Relaxed structures from a DFT study of interstitial H next to interstitial O in SiGe (F-43m); an ordered alloy

They can include metastable forms, forms that only their symmetry keeps from distorting, and reference structures, such as a clean host or a free molecule. Many lattices were held, and may come from another functional. Learned potentials proposed many of the starting structures, and made any amorphous part.

A supercell with the defect (32 Ge, 1 H, 1 O and 32 Si atoms, charge -1), relaxed in r2SCAN:
66
Lattice="-0.0001 0 -11.0936 11.0935 0 0.0001 0 -11.0935 0" pbc="T T T"
Ge 0.034 -5.522 -11.052
Ge 2.774 -2.744 -11.077
Si 9.556 -1.394 -9.852
Si 1.379 -9.706 -9.704
Si 6.95 -9.713 -9.688
Si 4.138 -6.935 -9.699
Si 9.714 -6.946 -9.714
Si 6.894 -4.172 -9.725
Si 4.179 -1.355 -9.711
Si 1.412 -4.103 -9.642
Ge 10.684 -3.036 -8.584
Ge 8.215 -5.653 -8.353
Ge 2.846 -11.007 -8.33
Ge 5.533 -8.333 -8.318
Ge 11.085 -8.335 -8.304
Ge 2.782 -5.54 -8.289
Ge 5.534 -2.776 -8.314
Ge 8.348 -0.007 -8.305
H 2.147 -2.544 -8.181
O 0.087 -1.836 -7.314
Si 1.67 -1.5 -7.057
Si 9.543 -4.302 -6.956
Si 9.796 -9.778 -6.879
Si 4.165 -9.662 -6.903
Si 6.909 -7.001 -6.92
Si 1.388 -6.939 -6.932
Si 4.19 -4.177 -6.89
Si 6.935 -1.39 -6.939
Ge 8.358 -8.363 -5.567
Ge 11.086 -5.54 -5.57
Ge 8.346 -2.758 -5.553
Ge 5.553 -11.088 -5.545
Ge 2.78 -8.286 -5.507
Ge 5.589 -5.558 -5.537
Ge 2.853 -2.78 -5.474
Ge 0.222 -0.005 -5.53
Si 6.95 -9.708 -4.163
Si 9.707 -6.936 -4.171
Si 1.38 -4.143 -4.171
Si 6.951 -4.138 -4.158
Si 9.788 -1.345 -4.222
Si 1.388 -9.633 -4.093
Si 4.176 -6.906 -4.142
Si 4.169 -1.357 -4.127
Ge 5.555 -8.322 -2.771
Ge 8.327 -5.55 -2.778
Ge 2.755 -5.537 -2.775
Ge 5.528 -2.773 -2.787
Ge 11.084 -2.767 -2.78
Ge 8.35 -0.025 -2.811
Ge 2.783 -11.059 -2.75
Ge 11.085 -8.283 -2.733
Si 6.907 -1.378 -1.455
Si 4.176 -9.698 -1.361
Si 9.701 -9.716 -1.392
Si 1.37 -6.907 -1.371
Si 6.935 -6.934 -1.386
Si 9.716 -4.176 -1.389
Si 4.134 -4.144 -1.391
Si 1.39 -1.385 -1.397
Ge 8.224 -2.803 -0.103
Ge 2.758 -8.316 -0.001
Ge 8.322 -8.331 0.001
Ge 5.514 -5.556 -0.015
Ge 5.586 -0.004 -0.006
Ge 11.088 -0.019 -0.003

A supercell with the defect (32 Ge, 1 H, 1 O and 32 Si atoms, charge -1), relaxed in HSE06:
66
Lattice="-0.0001 0 -11.0936 11.0935 0 0.0001 0 -11.0935 0" pbc="T T T"
Ge 8.318 -8.332 -11.092
Ge 0.028 -5.531 -11.058
Ge 2.771 -2.746 -11.077
Si 9.557 -1.393 -9.85
Si 1.377 -9.704 -9.703
Si 6.946 -9.713 -9.688
Si 4.138 -6.934 -9.698
Si 9.709 -6.947 -9.713
Si 6.894 -4.169 -9.723
Si 1.406 -4.116 -9.656
Si 4.174 -1.356 -9.709
Ge 10.693 -3.032 -8.582
Ge 8.216 -5.651 -8.351
Ge 2.85 -11.002 -8.33
Ge 5.534 -8.33 -8.317
Ge 11.082 -8.335 -8.302
Ge 2.778 -5.539 -8.289
Ge 5.532 -2.775 -8.313
Ge 8.346 -0.006 -8.303
H 2.18 -2.55 -8.186
O 0.107 -1.839 -7.33
Si 1.687 -1.508 -7.067
Si 9.546 -4.299 -6.956
Si 9.795 -9.78 -6.877
Si 4.166 -9.657 -6.9
Si 6.91 -7 -6.918
Si 1.385 -6.939 -6.932
Si 4.185 -4.175 -6.892
Si 6.933 -1.389 -6.939
Ge 8.359 -8.364 -5.564
Ge 11.085 -5.541 -5.568
Ge 8.345 -2.758 -5.552
Ge 5.553 -11.087 -5.543
Ge 2.777 -8.286 -5.504
Ge 5.586 -5.556 -5.539
Ge 2.855 -2.78 -5.469
Ge 0.229 -0.013 -5.539
Si 6.948 -9.706 -4.161
Si 9.706 -6.935 -4.169
Si 1.379 -4.143 -4.169
Si 6.948 -4.138 -4.159
Si 9.787 -1.341 -4.224
Si 1.383 -9.635 -4.095
Si 4.175 -6.905 -4.143
Si 4.169 -1.354 -4.123
Ge 5.553 -8.322 -2.77
Ge 2.756 -5.536 -2.774
Ge 8.324 -5.55 -2.778
Ge 5.529 -2.772 -2.784
Ge 11.081 -2.766 -2.78
Ge 8.351 -0.023 -2.811
Ge 2.779 -11.058 -2.749
Ge 11.084 -8.283 -2.732
Si 6.908 -1.377 -1.453
Si 4.175 -9.699 -1.361
Si 9.7 -9.714 -1.391
Si 1.372 -6.91 -1.372
Si 6.933 -6.932 -1.385
Si 9.713 -4.175 -1.39
Si 4.134 -4.143 -1.39
Si 1.387 -1.384 -1.397
Ge 8.225 -2.802 -0.1
Ge 2.759 -8.316 0.001
Ge 5.514 -5.554 -0.012
Ge 5.584 -0.006 -0.004
Ge 11.087 -0.018 -0.003

A supercell with the defect (32 Ge, 1 H, 1 O and 32 Si atoms, charge -1), relaxed in PBEsol:
66
Lattice="-0.0001 0 -11.0936 11.0935 0 0.0001 0 -11.0935 0" pbc="T T T"
Ge 8.322 -8.328 -11.092
Ge 2.778 -2.739 -11.082
Ge 0.057 -5.504 -11.023
Si 9.552 -1.383 -9.857
Si 1.373 -9.699 -9.709
Si 6.952 -9.71 -9.687
Si 4.138 -6.936 -9.703
Si 9.717 -6.94 -9.716
Si 6.895 -4.167 -9.725
Si 4.178 -1.355 -9.712
Si 1.436 -4.067 -9.606
Ge 10.661 -3.042 -8.586
Ge 8.204 -5.663 -8.358
Ge 2.839 -11.006 -8.34
Ge 5.525 -8.338 -8.318
Ge 11.078 -8.335 -8.302
Ge 2.788 -5.546 -8.285
Ge 5.531 -2.776 -8.314
Ge 8.348 -0.002 -8.301
H 2.152 -2.57 -8.236
O 0.077 -1.86 -7.287
Si 1.675 -1.508 -7.063
Si 9.528 -4.312 -6.951
Si 9.801 -9.786 -6.871
Si 4.154 -9.664 -6.899
Si 6.906 -7.013 -6.918
Si 1.385 -6.94 -6.934
Si 4.196 -4.183 -6.889
Si 6.933 -1.39 -6.941
Ge 8.363 -8.368 -5.564
Ge 11.086 -5.539 -5.572
Ge 8.346 -2.755 -5.551
Ge 5.552 -11.087 -5.548
Ge 2.777 -8.281 -5.502
Ge 5.599 -5.558 -5.533
Ge 2.857 -2.786 -5.476
Ge 0.244 -0.016 -5.539
Si 6.947 -9.707 -4.163
Si 9.706 -6.934 -4.171
Si 1.378 -4.142 -4.172
Si 6.956 -4.134 -4.153
Si 9.794 -1.342 -4.23
Si 1.384 -9.627 -4.089
Si 4.179 -6.902 -4.141
Si 4.167 -1.352 -4.129
Ge 2.781 -11.056 -2.751
Ge 5.553 -8.323 -2.77
Ge 2.753 -5.537 -2.777
Ge 8.331 -5.549 -2.773
Ge 5.524 -2.774 -2.789
Ge 11.079 -2.769 -2.779
Ge 8.351 -0.027 -2.819
Ge 11.079 -8.279 -2.727
Si 6.907 -1.377 -1.46
Si 4.177 -9.7 -1.359
Si 9.695 -9.717 -1.393
Si 1.364 -6.899 -1.367
Si 6.935 -6.932 -1.386
Si 9.726 -4.184 -1.378
Si 4.131 -4.145 -1.394
Si 1.389 -1.385 -1.403
Ge 8.225 -2.804 -0.107
Ge 2.757 -8.313 -0.006
Ge 5.514 -5.553 -0.015
Ge 5.593 -0.004 -0.004
Ge 11.09 -0.016 -0.008

A supercell with the defect (32 Ge, 1 H, 1 O and 32 Si atoms, charge -1), relaxed in RPBE:
66
Lattice="-0.0001 0 -11.0936 11.0935 0 0.0001 0 -11.0935 0" pbc="T T T"
Ge 8.321 -8.328 -11.092
Ge 2.777 -2.738 -11.081
Ge 0.052 -5.512 -11.034
Si 9.548 -1.383 -9.86
Si 1.373 -9.7 -9.706
Si 6.953 -9.71 -9.685
Si 4.138 -6.935 -9.701
Si 9.717 -6.942 -9.716
Si 6.894 -4.168 -9.724
Si 4.181 -1.352 -9.713
Si 1.429 -4.083 -9.622
Ge 10.66 -3.05 -8.598
Ge 8.204 -5.664 -8.358
Ge 2.842 -11.004 -8.338
Ge 5.524 -8.338 -8.319
Ge 11.077 -8.336 -8.3
Ge 2.787 -5.544 -8.284
Ge 5.531 -2.776 -8.314
Ge 8.35 -0.002 -8.299
H 2.147 -2.57 -8.217
O 0.071 -1.847 -7.294
Si 1.678 -1.518 -7.074
Si 9.529 -4.314 -6.951
Si 9.804 -9.787 -6.866
Si 4.156 -9.662 -6.897
Si 6.907 -7.015 -6.917
Si 1.385 -6.941 -6.933
Si 4.196 -4.182 -6.886
Si 6.934 -1.39 -6.94
Ge 8.364 -8.368 -5.564
Ge 11.087 -5.538 -5.571
Ge 8.348 -2.753 -5.55
Ge 5.553 -11.087 -5.547
Ge 2.778 -8.279 -5.501
Ge 5.601 -5.558 -5.534
Ge 2.856 -2.784 -5.472
Ge 0.254 -0.015 -5.539
Si 6.948 -9.706 -4.162
Si 9.706 -6.933 -4.172
Si 1.377 -4.142 -4.17
Si 6.956 -4.133 -4.154
Si 9.797 -1.337 -4.23
Si 1.385 -9.623 -4.087
Si 4.18 -6.901 -4.141
Si 4.167 -1.349 -4.127
Ge 5.553 -8.322 -2.769
Ge 2.753 -5.537 -2.776
Ge 8.329 -5.549 -2.774
Ge 5.522 -2.774 -2.789
Ge 11.077 -2.767 -2.779
Ge 8.354 -0.026 -2.819
Ge 2.78 -11.053 -2.749
Ge 11.077 -8.278 -2.726
Si 6.906 -1.375 -1.464
Si 4.178 -9.699 -1.357
Si 9.696 -9.717 -1.391
Si 1.368 -6.903 -1.369
Si 6.934 -6.932 -1.385
Si 9.724 -4.182 -1.38
Si 4.132 -4.145 -1.392
Si 1.388 -1.384 -1.402
Ge 8.221 -2.804 -0.109
Ge 2.757 -8.314 -0.004
Ge 5.514 -5.554 -0.015
Ge 5.595 -0.003 -0.005
Ge 11.09 -0.017 -0.006
